Relaxed point defects in KScHBP2O9 (P-1)

Each is one defect in a periodic cell, named by the atoms that it adds and removes. Nearby atoms may have rearranged, and its site needn't be the most stable one. Unless it was free, the lattice is the bulk crystal's, which may come from another functional.

One interstitial O atom (B4H4K4O37P8Sc4), relaxed in r2SCAN with the lattice free:
61
Lattice="-3.8393 0.1366 8.0979 -1.0243 8.2959 -8.1338 -4.8037 -16.7211 8.1872" pbc="T T T"
B -2.815 2.271 -4.627
O -2.497 5.478 -4.403
O -2.825 7.032 -2.718
O -3.462 -1.351 -2.644
P -3.902 3.558 -2.435
Sc -1.432 1.539 -1.678
O -2.597 3.349 -1.683
P -4.187 -0.472 -1.564
O -3.301 0.711 -1.242
O -3.916 7.065 -0.453
O -4.429 -1.373 -0.347
O -0.98 1.335 0.326
K -4.343 -5.704 1.015
K -3.826 2.703 0.987
O -2.211 -0.655 1.274
O -5.093 5.414 1.53
O -2.745 -3.355 1.604
Sc -4.003 -1.618 1.646
P -1.236 0.466 1.56
O -5.572 -3.026 1.65
O -5.718 -8.451 2.181
O -5.267 -0.032 2.174
P -1.428 -3.525 2.35
O -6.01 3.406 2.575
O -6.478 -5.031 2.696
B -7.136 -6.051 3.56
O -4.089 -10.085 3.793
O -6.827 -2.809 3.814
O -3.561 -1.626 3.755
H -5.651 -7.355 3.895
H -5.262 1.029 3.858
H -4.568 -9.421 4.319
O -2.849 -5.422 4.307
H -4.23 -1.188 4.334
O -5.614 1.82 4.301
O -6.099 -6.661 4.404
B -2.516 -2.249 4.551
O -3.673 -11.695 5.516
O -3.144 -3.227 5.46
P -8.277 -4.777 5.737
O -4.843 -0.315 5.741
O -3.585 0.444 5.849
O -4.51 -8.32 5.971
Sc -5.599 -6.611 6.502
O -4.085 -5.211 6.489
O -6.957 -4.961 6.489
O -4.611 -13.698 6.556
P -8.217 -8.809 6.592
O -7.28 -7.71 6.946
K -5.391 -2.627 7.097
K -5.776 -11.131 7.189
O -5.246 -6.914 8.505
O -6.544 -8.923 9.395
P -5.56 -7.812 9.708
O -7.057 -11.652 9.814
Sc -8.316 -9.927 9.79
P -5.742 -11.822 10.572
O -6.728 -15.352 10.832
O -6.275 -6.908 10.778
O -7.179 -13.766 12.482
B -6.879 -10.538 12.743

One B vacancy (B5H6K6O54P12Sc6, net moment 1 μB), relaxed in r2SCAN:
89
Lattice="5.75 8.3079 -0.0417 6.7677 0.1342 8.1867 -2.4359 -16.7664 -8.1254" pbc="T T T"
K -1.029 -14.154 -7.222
O 0.597 -11.939 -6.834
P 2.056 -7.957 -6.595
O 3.42 -8.454 -6.094
P 1.864 -11.999 -6.032
O 1.363 -7.147 -5.445
O 2.674 -5.146 -5.415
O 2.199 -13.316 -5.344
O 0.446 -10.311 -4.752
O 1.603 -10.947 -4.722
B 1.987 -6.152 -4.56
B 1.472 -14.381 -4.492
O 4.971 -10.077 -4.474
H 3.559 -7.358 -4.206
H 4.43 -9.471 -3.947
O 0.928 -5.559 -3.768
O 6.191 -5.479 -3.755
O 2.992 -6.768 -3.694
O 5.328 -11.665 -2.751
O 6.639 -9.652 -2.783
H 0.999 -10.43 -2.564
O 5.856 -3.3 -2.541
O 1.528 -9.564 -2.41
P 0.912 -4.778 -2.422
P 6.143 -4.76 -2.352
O 4.588 -8.346 -2.135
O 5.134 0.08 -2.07
O 2.238 -4.913 -1.69
Sc 2.93 -15.005 -1.585
O 4.524 -13.653 -1.6
P 5.953 -8.827 -1.644
Sc 3.434 -6.683 -1.574
O 7.486 -4.999 -1.633
Sc 3.932 1.672 -1.627
O 5.475 3.084 -1.631
O 5.012 -5.403 -1.548
P 6.459 -0.373 -1.453
O 6.92 -7.73 -1.277
O 2.127 0.699 -1.264
O 1.607 -7.513 -1.058
K 3.806 -2.619 -1.04
K 3.262 -11.066 -0.903
O 5.741 -9.802 -0.467
O 1.009 -1.399 -0.427
O 6.14 -1.275 -0.25
O 3.846 -6.937 0.447
O 9.02 -6.875 0.404
O 4.27 1.504 0.419
K 6.276 -5.632 0.992
K 6.822 2.647 0.969
O 7.884 -8.961 1.231
O 8.42 -0.706 1.246
O 3.119 -0.574 1.285
O 5.532 5.286 1.421
Sc 6.104 -9.98 1.483
Sc 7.119 6.719 1.523
P 3.618 -7.884 1.626
O 2.562 -3.351 1.639
P 4.05 0.575 1.618
O 4.593 -11.373 1.674
O 7.829 -3.362 1.717
O 5.061 -3.014 1.653
Sc 6.591 -1.592 1.683
O 4.983 -8.397 2.134
O 5.395 0.105 2.196
P 3.861 -3.523 2.421
P 9.149 -3.521 2.458
O 4.15 -5.019 2.71
O 8.678 1.24 2.733
O 3.306 1.432 2.712
B 9.276 2.277 3.568
O 9.518 5.511 3.745
O 9.132 -2.737 3.795
O 7.042 -1.512 3.763
H 5.426 1.115 3.873
H 10.804 1.011 4.002
H 6.601 -0.829 4.293
O 8.189 2.858 4.344
O 10.314 1.724 4.438
O 4.961 1.764 4.427
B 8.44 6.095 4.512
B 8.075 -2.146 4.593
O 7.389 -3.154 5.433
O 8.707 -1.148 5.451
P 8.121 3.621 5.695
O 6.61 0.124 6.035
O 9.447 3.536 6.437
P 7.983 -0.32 6.568
K 11.012 5.819 6.956
